Relaxed surfaces of Ti9Si12SSe2 (F222)

Miller indices refer to the conventional cell with roughly a = 5.0 Å, b = 14.9 Å, c = 38.7 Å. A slab's termination, or an adsorbate's site, needn't be the most stable one. Unless it was free, the lattice is the bulk crystal's, which may come from another functional.

A (001) slab (2 S, 4 Se, 24 Si and 18 Ti atoms), relaxed in r2SCAN:
48
Lattice="4.9778 0 0 2.4889 7.4647 0 0 0 32.1217" pbc="T T F"
Se 2.49 2.472 7.217
Se 4.977 4.992 7.217
S 0 0 7.397
Ti 2.489 0 8.281
Ti 4.978 2.434 8.268
Ti 2.489 5.031 8.268
Si 1.246 1.244 10.294
Si 3.733 1.244 10.282
Si 1.244 3.732 10.257
Si 3.733 3.732 10.27
Si 3.734 6.221 10.282
Si 6.221 6.22 10.294
Ti 0 0 12.283
Ti 2.489 2.49 12.275
Ti 4.978 4.975 12.275
Si 2.489 0 12.927
Si 4.978 2.489 12.925
Si 2.489 4.976 12.925
Si 3.734 1.245 14.496
Si 1.244 3.732 14.495
Si 3.733 6.22 14.496
Ti 1.245 1.244 15.052
Ti 3.733 3.732 15.052
Ti 6.222 6.22 15.052
Ti 3.733 1.244 17.07
Ti 1.244 3.732 17.07
Ti 3.734 6.22 17.07
Si 1.244 1.245 17.626
Si 3.733 3.732 17.626
Si 6.223 6.22 17.626
Si 2.489 0 19.195
Si 4.978 2.489 19.197
Si 2.489 4.976 19.197
Ti 0 0 19.838
Ti 2.489 2.49 19.846
Ti 4.978 4.975 19.846
Si 1.245 1.244 21.84
Si 3.732 1.244 21.828
Si 3.734 6.22 21.828
Si 6.222 6.221 21.84
Si 1.244 3.732 21.852
Si 3.733 3.732 21.865
Ti 2.489 0 23.841
Ti 4.978 2.434 23.853
Ti 2.489 5.031 23.853
S 0 0 24.725
Se 2.488 2.472 24.904
Se 4.979 4.992 24.904

A (011) slab (4 S, 8 Se, 48 Si and 36 Ti atoms), relaxed in r2SCAN:
96
Lattice="4.9778 0 0 0 20.735 0 0 0 27.5775" pbc="T T F"
Si 3.649 14.6 7.286
Se 2.496 3.713 7.536
Si 1.276 6.841 7.712
Si 3.749 6.826 7.688
Si 2.556 9.691 7.747
Ti 0.009 4.511 7.803
Ti 1.222 14.117 7.759
Si 0.007 16.505 7.795
Ti 2.488 17.018 7.932
Si 1.236 19.363 8.149
Ti 0.045 9.177 8.215
Si 1.239 11.598 8.216
Si 3.734 19.375 8.196
Se 0.001 1.82 8.251
Ti 3.723 12.223 8.344
Ti 2.487 1.115 8.85
Ti 2.502 5.374 9.725
Si 1.186 15.573 9.766
Ti 3.691 14.982 9.911
Si 1.256 7.731 10.011
Si 3.749 7.737 9.999
S 0.01 4.578 10.107
Si 0.037 10.74 10.174
Ti 4.964 17.952 10.166
Ti 2.504 10.073 10.431
Si 2.478 17.465 10.368
Si 1.243 20.268 10.523
Si 3.738 20.281 10.526
Ti 1.244 13.096 10.588
S 2.495 2.723 10.706
Si 3.729 12.58 10.838
Ti 0.001 1.929 10.969
Ti 0.008 6.313 11.945
Si 3.71 16.379 12.072
Se 2.497 5.44 12.295
Si 3.741 8.645 12.342
Si 1.255 8.66 12.342
Ti 1.227 15.861 12.297
Si 2.488 11.531 12.544
Ti 2.482 18.874 12.479
Si 4.967 18.275 12.705
Ti 4.974 10.962 12.777
Si 1.243 0.445 12.875
Si 3.738 0.438 12.888
Se 0.007 3.632 12.991
Ti 3.73 13.975 12.976
Si 1.242 13.443 13.143
Ti 2.495 2.757 13.292
Ti 2.495 7.229 14.285
Si 1.242 17.278 14.434
Se 0.007 6.354 14.587
Ti 3.73 16.745 14.602
Si 1.243 9.54 14.702
Si 3.738 9.548 14.689
Ti 4.974 19.759 14.801
Si 4.967 12.445 14.873
Si 2.488 19.19 15.033
Ti 2.482 11.847 15.099
Si 1.255 1.325 15.235
Si 3.741 1.34 15.236
Se 2.497 4.546 15.282
Ti 1.227 14.86 15.28
Si 3.71 14.342 15.506
Ti 0.008 3.673 15.632
Ti 0.001 8.056 16.609
Si 3.729 18.141 16.739
S 2.495 7.263 16.871
Ti 1.244 17.625 16.989
Si 3.738 10.44 17.052
Si 1.243 10.452 17.055
Ti 2.504 20.647 17.147
Si 2.478 13.256 17.209
Ti 4.964 12.768 17.411
Si 0.037 19.981 17.403
S 0.01 5.408 17.471
Si 3.749 2.249 17.579
Si 1.256 2.255 17.567
Ti 3.691 15.739 17.666
Si 1.186 15.148 17.811
Ti 2.502 4.611 17.853
Ti 2.487 8.871 18.727
Ti 3.723 18.497 19.233
Se 0.001 8.166 19.327
Ti 0.045 0.809 19.362
Si 3.734 11.346 19.382
Si 1.236 11.357 19.428
Si 1.239 19.123 19.362
Ti 2.488 13.703 19.646
Si 2.556 0.294 19.83
Ti 0.009 5.475 19.775
Si 0.007 14.216 19.782
Ti 1.222 16.604 19.818
Si 1.276 3.144 19.865
Si 3.749 3.159 19.889
Se 2.496 6.273 20.042
Si 3.649 16.12 20.291

A (103) slab (10 S, 20 Se, 120 Si and 90 Ti atoms), relaxed in r2SCAN:
240
Lattice="14.9295 0 0 0 20.7358 0 0 0 25.348" pbc="T T F"
Si 1.326 18.185 7.332
Si 6.301 18.188 7.335
Si 11.278 18.188 7.334
Se 2.48 7.278 7.523
Se 12.441 7.277 7.521
S 7.458 7.41 7.678
Ti 5.041 8.098 7.714
Ti 9.875 8.098 7.712
Si 3.711 10.418 7.742
Si 6.213 10.431 7.743
Si 11.179 10.402 7.722
Si 1.223 10.401 7.75
Si 8.677 10.444 7.764
Si 13.669 10.419 7.77
Si 2.423 13.27 7.793
Si 7.4 13.269 7.794
Si 12.377 13.271 7.793
Ti 3.753 17.696 7.803
Ti 8.728 17.698 7.803
Ti 13.704 17.696 7.8
Ti 14.924 8.02 7.876
Si 4.964 20.085 7.854
Si 9.942 20.088 7.855
Si 14.917 20.078 7.855
Ti 2.484 20.599 7.986
Ti 7.461 20.603 7.989
Ti 12.438 20.601 7.986
Si 3.735 2.204 8.203
Si 8.716 2.208 8.217
Si 13.691 2.225 8.205
Si 13.694 15.183 8.248
Si 1.238 2.229 8.253
Si 6.214 2.221 8.259
Si 11.192 2.209 8.251
Se 4.99 5.394 8.273
Se 9.933 5.396 8.27
Ti 4.934 12.757 8.258
Ti 9.915 12.758 8.257
Ti 14.888 12.752 8.254
Si 3.741 15.182 8.251
Si 8.718 15.184 8.25
Ti 1.259 15.81 8.382
Ti 6.235 15.81 8.383
Ti 11.212 15.809 8.383
S 14.927 5.435 8.455
Ti 2.441 4.652 8.823
Ti 12.49 4.652 8.82
Ti 7.464 4.698 8.902
Ti 2.443 8.992 9.735
Ti 12.465 8.991 9.732
Ti 7.454 8.993 9.787
Si 3.786 19.147 9.815
Si 8.763 19.148 9.816
Si 13.738 19.146 9.814
Si 11.183 11.323 10.048
Ti 1.281 18.561 9.964
Ti 6.258 18.561 9.967
Ti 11.234 18.562 9.965
Se 4.974 8.111 10.132
Se 9.937 8.11 10.131
Si 1.227 11.329 10.059
Si 3.727 11.314 10.057
Si 6.207 11.339 10.059
Si 8.704 11.33 10.066
Si 13.683 11.32 10.068
Ti 0.012 0.786 10.214
Ti 4.988 0.786 10.222
Ti 9.966 0.785 10.225
S 14.92 8.171 10.178
Si 4.943 14.326 10.208
Si 9.923 14.326 10.206
Si 14.898 14.327 10.201
Si 2.497 0.303 10.429
Si 7.473 0.3 10.432
Si 12.45 0.302 10.428
Ti 2.478 13.657 10.47
Ti 7.456 13.668 10.468
Ti 12.432 13.657 10.47
Si 1.238 3.12 10.581
Si 3.725 3.112 10.57
Si 6.219 3.111 10.583
Si 8.703 3.098 10.582
Si 11.197 3.126 10.57
Si 13.685 3.106 10.577
Ti 3.739 16.674 10.638
Ti 8.715 16.675 10.639
Ti 13.692 16.673 10.636
Se 2.483 6.343 10.714
Se 12.434 6.343 10.713
S 7.458 6.291 10.751
Si 1.256 16.159 10.878
Si 6.232 16.159 10.88
Si 11.209 16.159 10.879
Ti 5.011 5.463 11.029
Ti 9.908 5.462 11.027
Ti 14.925 5.505 11.048
Ti 5.014 9.914 12.018
Ti 9.906 9.914 12.017
Ti 14.924 9.895 12.049
Si 1.266 19.961 12.146
Si 6.242 19.961 12.149
Si 11.219 19.963 12.147
Se 2.474 9.036 12.318
Se 12.44 9.035 12.316
S 7.456 9.076 12.291
Ti 3.748 19.438 12.338
Ti 8.726 19.438 12.339
Ti 13.702 19.438 12.336
Si 1.24 12.239 12.402
Si 3.725 12.246 12.398
Si 6.22 12.24 12.405
Si 11.194 12.232 12.406
Si 8.698 12.254 12.395
Si 13.678 12.253 12.394
Ti 2.497 1.71 12.537
Ti 7.474 1.702 12.547
Ti 12.451 1.71 12.536
Si 2.5 15.116 12.585
Si 7.476 15.119 12.589
Si 12.452 15.116 12.586
Si 0.011 1.135 12.759
Si 4.987 1.139 12.762
Si 9.965 1.139 12.763
Ti 4.986 14.544 12.812
Ti 9.962 14.544 12.811
Ti 0.009 14.552 12.801
Si 3.729 4.022 12.942
Si 8.705 4.016 12.946
Si 13.685 4.014 12.943
Si 1.234 4.001 12.953
Si 6.213 4.002 12.954
Si 11.189 4.009 12.95
Se 4.975 7.219 13.032
Se 9.939 7.219 13.03
Ti 1.261 17.552 13.009
Ti 6.237 17.552 13.012
Ti 11.213 17.552 13.01
S 14.921 7.179 13.057
Si 3.754 17.027 13.201
Si 8.731 17.029 13.202
Si 13.706 17.029 13.199
Ti 2.442 6.341 13.331
Ti 12.479 6.341 13.33
Ti 7.459 6.36 13.299
Ti 7.46 10.75 14.3
Ti 2.443 10.793 14.321
Ti 12.476 10.792 14.319
Si 3.744 0.096 14.469
Si 8.721 0.096 14.47
Si 13.696 0.095 14.468
Se 4.969 9.912 14.635
Se 9.947 9.911 14.634
S 14.922 9.964 14.597
Ti 1.251 20.316 14.709
Ti 6.227 20.317 14.712
Ti 11.204 20.317 14.71
Si 3.733 13.128 14.778
Si 6.22 13.148 14.771
Si 8.702 13.135 14.767
Si 11.19 13.142 14.778
Si 13.684 13.144 14.765
Si 1.239 13.157 14.766
Ti 4.967 2.598 14.878
Ti 9.942 2.598 14.878
Ti 14.92 2.587 14.88
Si 0.008 15.955 14.916
Si 4.985 15.953 14.919
Si 9.962 15.952 14.919
Si 2.458 1.929 15.142
Si 7.433 1.928 15.147
Si 12.408 1.929 15.14
Ti 2.501 15.47 15.123
Ti 7.477 15.469 15.134
Ti 12.453 15.468 15.126
Se 2.472 8.144 15.217
S 7.456 8.084 15.17
Se 12.438 8.144 15.216
Si 1.239 4.925 15.282
Si 3.719 4.931 15.3
Si 6.218 4.934 15.28
Si 8.691 4.926 15.289
Si 11.192 4.941 15.291
Si 13.672 4.916 15.289
Ti 3.769 18.429 15.383
Ti 8.746 18.429 15.384
Ti 13.723 18.429 15.381
Si 1.298 17.843 15.532
Si 6.273 17.844 15.534
Si 11.251 17.843 15.533
Ti 5 7.264 15.616
Ti 9.908 7.263 15.613
Ti 14.919 7.261 15.561
Ti -0.001 11.557 16.446
Ti 5.026 11.603 16.528
Ti 9.905 11.603 16.525
S 7.462 10.82 16.893
Ti 3.747 0.445 16.965
Ti 8.724 0.445 16.966
Ti 13.699 0.445 16.965
Si 1.254 1.071 17.098
Si 6.23 1.072 17.1
Si 11.206 1.072 17.097
Ti 2.451 3.496 17.091
Ti 7.424 3.503 17.094
Ti 12.398 3.497 17.09
Se 2.469 10.859 17.078
Se 12.455 10.86 17.075
Si 1.251 14.047 17.131
Si 3.727 14.046 17.097
Si 6.226 14.029 17.143
Si 8.703 14.026 17.095
Si 13.678 14.034 17.089
Si 11.2 14.051 17.145
Ti 4.974 16.389 17.362
Ti 9.949 16.391 17.362
Ti 14.925 16.388 17.359
Ti 7.459 8.235 17.472
Si 2.477 16.902 17.493
Si 7.453 16.912 17.493
Si 12.428 16.905 17.494
Ti 1.263 19.293 17.545
Ti 6.239 19.294 17.548
Ti 11.217 19.294 17.545
Si 4.912 2.984 17.555
Si 9.888 2.985 17.555
Si 14.865 2.986 17.554
Si 1.213 5.811 17.584
Si 6.204 5.836 17.578
Si 11.176 5.837 17.606
Si 13.678 5.823 17.605
Si 3.715 5.853 17.626
Si 8.687 5.853 17.598
Ti 2.41 8.157 17.636
Ti 12.506 8.157 17.634
S 14.923 8.844 17.67
Se 4.976 8.977 17.827
Se 9.944 8.977 17.825
Si 3.813 18.802 18.014
Si 8.791 18.805 18.016
Si 13.766 18.802 18.013

A (101) slab (10 S, 20 Se, 120 Si and 90 Ti atoms), relaxed in r2SCAN:
240
Lattice="14.9295 0 0 0 19.5042 0 0 0 28.0435" pbc="T T F"
Si 3.092 14.199 7.205
Si 11.245 13.35 7.428
Si 1.137 12.956 7.465
Si 13.704 13.438 7.477
Si 12.417 15.886 8.104
Si 7.393 16.082 8.071
Si 2.408 16.321 8.107
Ti 9.947 15.418 8.398
Ti 4.925 15.513 8.405
Si 6.152 5.513 8.514
Si 8.771 5.515 8.521
Ti 0.057 15.426 8.468
Si 6.315 1.44 8.736
Si 11.283 1.423 8.74
Si 1.335 1.427 8.758
Se 4.975 10.573 8.778
Se 9.877 10.619 8.786
Si 8.745 17.786 8.944
Se 2.45 8.495 9.045
Ti 12.483 11.48 9.006
Si 13.719 17.744 8.962
Si 3.812 17.899 8.99
Ti 8.747 0.821 9.078
Ti 13.713 0.806 9.099
Ti 3.776 0.908 9.085
Se 12.423 8.509 9.055
S 14.885 10.532 9.086
Ti 2.346 11.312 9.09
Ti 11.232 18.347 9.199
Ti 1.261 18.399 9.246
Ti 6.281 18.397 9.235
S 7.464 8.589 9.287
Ti 7.446 11.289 9.282
Ti 5.085 7.798 9.512
Ti 9.837 7.786 9.516
Si 4.982 3.232 9.572
Si 9.948 3.191 9.558
Si 14.919 3.131 9.681
Ti 14.9 8.007 9.733
Si 3.718 13.588 9.71
Si 6.213 13.617 9.713
Si 8.683 13.596 9.736
Si 11.199 13.618 9.837
Ti 2.484 3.621 9.942
Ti 12.435 3.609 9.937
Ti 7.48 3.712 9.884
Si 1.249 13.589 9.854
Si 13.703 13.626 9.885
Si 1.237 5.848 10.716
Si 13.687 5.845 10.686
Si 3.718 5.858 10.704
Si 11.213 5.855 10.746
Si 4.952 16.51 10.666
Si 9.935 16.481 10.657
Si 14.916 16.516 10.693
Ti 2.489 15.779 10.779
Ti 7.466 15.815 10.768
Ti 12.447 15.789 10.799
Si 6.231 5.876 10.87
Si 8.722 5.878 10.87
Si 8.799 1.804 11.342
Ti 4.988 11.771 11.314
Ti 9.928 11.773 11.323
Ti 1.299 1.183 11.409
Ti 6.28 1.195 11.378
Ti 11.26 1.156 11.404
Si 3.813 1.8 11.378
Si 13.758 1.769 11.386
Ti 14.917 11.736 11.4
Se 2.481 10.83 11.51
Se 12.429 10.848 11.463
S 7.45 10.898 11.55
Ti 3.744 18.712 11.634
Ti 8.717 18.702 11.603
Ti 13.695 18.688 11.632
Se 4.965 8.973 11.715
Se 9.948 8.977 11.711
Si 6.241 18.143 11.741
Si 11.215 18.119 11.728
Ti 2.449 8.03 11.814
Ti 12.468 8.033 11.816
Ti 7.464 8.055 11.841
S 14.919 8.949 11.839
Si 1.267 18.149 11.758
Si 6.219 13.96 12.229
Si 8.701 13.975 12.246
Ti 0.014 4.023 12.306
Ti 4.997 4.033 12.295
Ti 9.974 4.029 12.303
Si 1.249 13.961 12.293
Si 3.737 13.956 12.262
Si 11.189 13.955 12.316
Si 13.68 13.984 12.307
Si 7.482 3.419 12.405
Si 12.456 3.435 12.422
Si 2.503 3.45 12.428
Si 3.72 6.165 13.241
Ti 4.986 16.104 13.232
Ti 9.961 16.106 13.236
Si 2.508 16.73 13.17
Si 7.475 16.716 13.161
Si 12.452 16.726 13.18
Si 1.232 6.168 13.262
Si 6.212 6.165 13.306
Si 8.723 6.158 13.32
Si 11.212 6.18 13.265
Si 13.69 6.157 13.265
Ti 0.017 16.116 13.263
Si 6.244 2.018 13.839
Si 11.222 2.008 13.848
Ti 2.439 12.12 13.8
Ti 7.458 12.125 13.757
Ti 12.471 12.121 13.792
Ti 3.749 1.48 13.916
Ti 8.731 1.469 13.878
Ti 13.707 1.464 13.914
Si 1.266 2.025 13.86
Se 4.977 11.198 13.895
Se 9.94 11.205 13.888
S 14.923 11.266 13.904
S 7.458 9.191 14.14
Se 12.442 9.259 14.148
Ti 6.242 18.993 14.129
Ti 11.213 18.977 14.128
Ti 9.904 8.337 14.244
Se 2.475 9.252 14.155
Si 3.757 18.449 14.195
Si 8.731 18.432 14.183
Si 13.709 18.439 14.204
Ti 1.266 18.988 14.166
Ti 5.007 8.336 14.251
Ti 14.923 8.332 14.286
Si 1.259 14.299 14.724
Si 13.677 14.292 14.738
Ti 7.482 4.341 14.78
Ti 2.496 4.351 14.808
Ti 12.451 4.353 14.811
Si 3.748 14.277 14.778
Si 6.226 14.3 14.778
Si 8.697 14.289 14.781
Si 11.185 14.292 14.803
Si 0.01 3.741 14.882
Si 4.987 3.731 14.863
Si 9.972 3.727 14.873
Si 0.017 17.038 15.639
Si 4.991 17.022 15.621
Si 9.967 17.007 15.615
Si 3.724 6.502 15.727
Si 6.215 6.473 15.737
Ti 2.509 16.428 15.74
Ti 7.479 16.434 15.737
Ti 12.462 16.424 15.748
Si 1.236 6.482 15.798
Si 8.714 6.496 15.75
Si 11.201 6.501 15.782
Si 13.684 6.497 15.815
S 7.455 11.508 16.204
Ti 0 12.402 16.203
Ti 5.003 12.424 16.227
Ti 9.914 12.427 16.229
Si 3.75 2.338 16.315
Si 8.732 2.308 16.285
Si 13.706 2.314 16.302
Se 2.484 11.48 16.332
Se 12.429 11.484 16.329
Ti 11.208 1.745 16.41
Ti 1.252 1.755 16.44
Ti 6.23 1.769 16.412
Se 9.946 9.627 16.533
S 14.915 9.559 16.493
Ti 7.452 8.721 16.644
Se 4.964 9.609 16.581
Ti 3.795 19.301 16.64
Ti 8.763 19.274 16.635
Ti 2.464 8.684 16.72
Ti 12.453 8.686 16.729
Si 1.334 18.653 16.701
Si 6.293 18.688 16.658
Si 11.277 18.657 16.665
Ti 13.745 19.262 16.665
Ti 4.982 4.668 17.245
Si 1.257 14.579 17.174
Si 13.696 14.581 17.173
Ti 0.001 4.642 17.276
Ti 9.953 4.678 17.264
Si 3.749 14.602 17.298
Si 8.702 14.609 17.327
Si 11.183 14.599 17.34
Si 7.451 3.941 17.35
Si 12.417 3.947 17.378
Si 2.47 3.976 17.387
Si 6.222 14.612 17.357
Ti 4.971 16.848 18.106
Ti 9.949 16.836 18.102
Si 3.734 6.839 18.206
Si 6.238 6.831 18.158
Si 8.713 6.868 18.19
Ti 0.015 16.745 18.16
Si 13.678 6.84 18.33
Si 1.219 6.861 18.307
Si 11.183 6.869 18.333
Ti 7.435 12.45 18.31
Si 7.454 17.326 18.363
Ti 2.373 12.671 18.527
Ti 12.549 12.659 18.531
Si 12.446 17.225 18.471
Si 2.483 17.266 18.485
Ti 3.767 2.11 18.845
Ti 8.726 2.058 18.798
Ti 13.745 2.06 18.808
Ti 14.911 9.168 18.762
S -0.001 11.868 18.757
Ti 6.248 0.147 18.945
Ti 11.241 0.045 18.959
Ti 1.282 0.131 18.965
Ti 5.018 8.978 19.038
Ti 9.811 9.145 18.953
S 7.42 9.925 18.958
Se 4.958 11.948 18.989
Se 9.915 11.962 18.999
Si 11.276 2.559 19.053
Si 1.28 2.671 19.099
Si 6.254 2.713 19.082
Se 2.412 9.838 19.258
Se 12.439 9.884 19.266
Si 3.819 19.034 19.303
Si 8.799 19.03 19.285
Si 13.78 19.017 19.308
Si 1.306 14.942 19.523
Si 13.616 14.944 19.53
Ti 12.39 4.944 19.639
Ti 2.482 5.039 19.645
Ti 7.521 5.031 19.575
Si 9.873 4.136 19.937
Si 4.953 4.571 19.94
Si 14.858 4.375 19.972
Si 6.239 7.019 20.566
Si 3.78 7.107 20.616
Si 8.602 7.501 20.578
Si 10.556 6.258 20.839

A (135) slab (8 S, 16 Se, 96 Si and 72 Ti atoms), relaxed in r2SCAN with the first 72 atoms held:
192
Lattice="10.5581 0 0 -1.7573 21.2516 0 0 0 27.626" pbc="T T F"
Ti 1.761 5.623 11.812
Ti 5.28 5.618 11.808
Ti 8.8 5.624 11.811
Ti -0.031 10.015 11.838
Ti 8.801 14.136 11.817
Ti 1.728 14.178 11.8
Ti 3.554 9.987 11.9
Ti 7.041 10.03 11.882
Ti 5.315 14.151 11.859
Ti 0.003 18.548 11.89
Ti 3.522 18.542 11.887
Ti 7.042 18.542 11.888
Si 1.76 2.88 12.497
Si 5.281 2.881 12.496
Si 8.799 2.882 12.497
Si 0.001 7.438 12.636
Si 3.523 7.43 12.638
Si 7.038 7.434 12.63
Si -0.002 16.006 12.665
Si 3.522 16 12.664
Si 7.045 16.004 12.668
Si 1.762 20.556 12.805
Si 5.282 20.556 12.803
Si 8.802 20.557 12.803
Se -0.005 12.597 13.042
Si 0.001 4.305 13.144
Si 3.52 4.302 13.143
Si 7.04 4.305 13.145
Se 3.528 12.591 13.054
S 7.041 12.634 13.066
S 5.28 10.075 13.836
Se 8.793 10.118 13.847
Si 1.762 18.403 13.758
Si 5.281 18.404 13.757
Si 8.801 18.407 13.759
Ti 0 1.647 13.869
Ti 3.521 1.647 13.869
Ti 7.039 1.647 13.869
Se 1.768 10.112 13.86
Si 1.765 6.714 14.243
Si 5.276 6.716 14.238
Si 8.799 6.721 14.243
Si 1.762 15.26 14.261
Si 5.284 15.263 14.267
Si 8.798 15.266 14.259
Ti 0.002 20.333 14.636
Ti 3.522 20.333 14.635
Ti 7.041 20.334 14.635
Ti 1.76 4.161 15.012
Ti 5.279 4.167 15.014
Ti 8.799 4.166 15.015
Ti 7.007 8.558 15.042
Ti 5.28 12.679 15.02
Ti 8.766 12.721 15.003
Ti 0.034 8.53 15.103
Ti 3.52 8.573 15.086
Ti 1.795 12.694 15.063
Ti 0.001 17.085 15.091
Ti 3.522 17.085 15.091
Ti 7.041 17.091 15.094
Si 1.761 1.424 15.7
Si 5.279 1.424 15.701
Si 8.797 1.423 15.701
Si 0.003 5.973 15.841
Si 3.518 5.977 15.833
Si 7.039 5.981 15.84
Si 0.001 14.543 15.868
Si 3.525 14.547 15.872
Si 7.036 14.549 15.868
Si 1.762 19.099 16.007
Si 5.281 19.1 16.006
Si 8.8 19.099 16.008
Si 0.002 0.284 7.312
Si 3.519 0.283 7.313
Si 7.038 0.283 7.313
Se 5.275 13.104 7.369
Se 8.833 13.129 7.383
S 1.729 13.087 7.568
Si 1.763 9.596 7.803
Si 5.292 9.584 7.801
Si 8.789 9.593 7.799
Si 1.746 17.882 7.766
Si 5.283 17.923 7.781
Si 8.815 17.898 7.77
Ti 1.761 1.88 8.299
Ti 5.279 1.879 8.298
Ti 8.799 1.878 8.299
Ti 3.485 11.635 8.629
Ti 0.005 19.967 8.629
Ti 3.518 19.961 8.626
Ti 7.044 19.967 8.627
Ti 1.758 7.172 8.733
Ti 5.28 7.165 8.73
Ti 8.804 7.165 8.726
Ti 7.086 11.59 8.686
Ti -0.012 11.679 8.726
Ti 1.695 15.393 8.818
Ti 8.859 15.429 8.821
Ti 5.289 15.46 8.776
Si 1.761 4.361 9.055
Si 5.279 4.359 9.056
Si 8.802 4.359 9.053
Si -0.003 8.994 9.357
Si 3.523 8.984 9.367
Si 7.044 8.974 9.373
Si 0.003 17.407 9.372
Si 3.511 17.392 9.353
Si 7.052 17.4 9.358
Si 0.001 0.695 9.599
Si 3.52 0.695 9.6
Si 7.039 0.693 9.6
Si 0.001 5.688 9.855
Si 3.519 5.688 9.854
Si 7.042 5.683 9.85
Se 3.53 14.009 9.905
Se 7.052 13.995 9.892
S -0.018 14.038 9.953
Si 1.763 19.788 10.513
Si 5.281 19.784 10.511
Si 8.802 19.786 10.512
Ti 0.001 3.077 10.632
Ti 3.519 3.076 10.632
Ti 7.041 3.076 10.632
Se 5.291 11.579 10.641
S 8.793 11.561 10.629
Se 1.762 11.587 10.66
Si 1.761 8.197 11.041
Si 5.287 8.187 11.041
Si 8.794 8.192 11.035
Si 1.759 16.72 11.073
Si 5.285 16.709 11.068
Si 8.801 16.716 11.082
Ti 1.76 0.539 11.426
Ti 5.28 0.537 11.427
Ti 8.799 0.539 11.427
Se 0.001 11.123 16.231
S 3.529 11.148 16.258
Se 7.03 11.131 16.25
Si 0 2.874 16.401
Si 3.519 2.877 16.402
Si 7.039 2.878 16.403
S 1.781 8.672 16.95
Se 5.27 8.714 17.008
Se 8.79 8.701 16.995
Si 1.761 16.961 17.025
Si 5.28 16.965 17.029
Si 8.802 16.962 17.026
Ti 0.001 0.198 17.081
Ti 3.519 0.199 17.081
Ti 7.038 0.2 17.081
Si 1.759 5.312 17.538
Si 5.269 5.32 17.548
Si 5.277 13.749 17.542
Si 8.798 13.74 17.548
Si 8.81 5.329 17.555
Si 1.765 13.73 17.556
Ti 0.002 18.868 17.883
Ti 3.521 18.868 17.884
Ti 7.041 18.867 17.885
Ti 0.067 7.326 18.091
Ti 3.463 7.288 18.088
Ti 7.032 7.254 18.13
Ti 1.776 11.038 18.166
Ti 5.235 11.124 18.207
Ti 1.758 2.761 18.255
Ti 5.277 2.759 18.253
Ti 8.803 2.765 18.254
Ti 8.835 11.078 18.263
Ti 0.004 15.592 18.269
Ti 3.519 15.6 18.274
Ti 7.039 15.599 18.272
Si 1.76 0.062 18.919
Si 5.279 0.061 18.919
Si 8.798 0.063 18.918
Si 0.015 4.808 19.127
Si 3.508 4.793 19.121
Si 7.036 4.771 19.11
Si 0.001 13.085 19.068
Si 3.53 13.089 19.072
Si 7.03 13.098 19.072
S 0.034 9.621 19.332
Si 1.758 17.411 19.331
Si 5.279 17.413 19.334
Si 8.804 17.411 19.332
Se 3.488 9.583 19.519
Se 7.047 9.605 19.533
Si 0 1.323 19.791
Si 3.52 1.323 19.79
Si 7.038 1.323 19.79
Ti 1.762 19.901 19.932
Ti 5.283 19.904 19.934
Ti 8.8 19.902 19.931
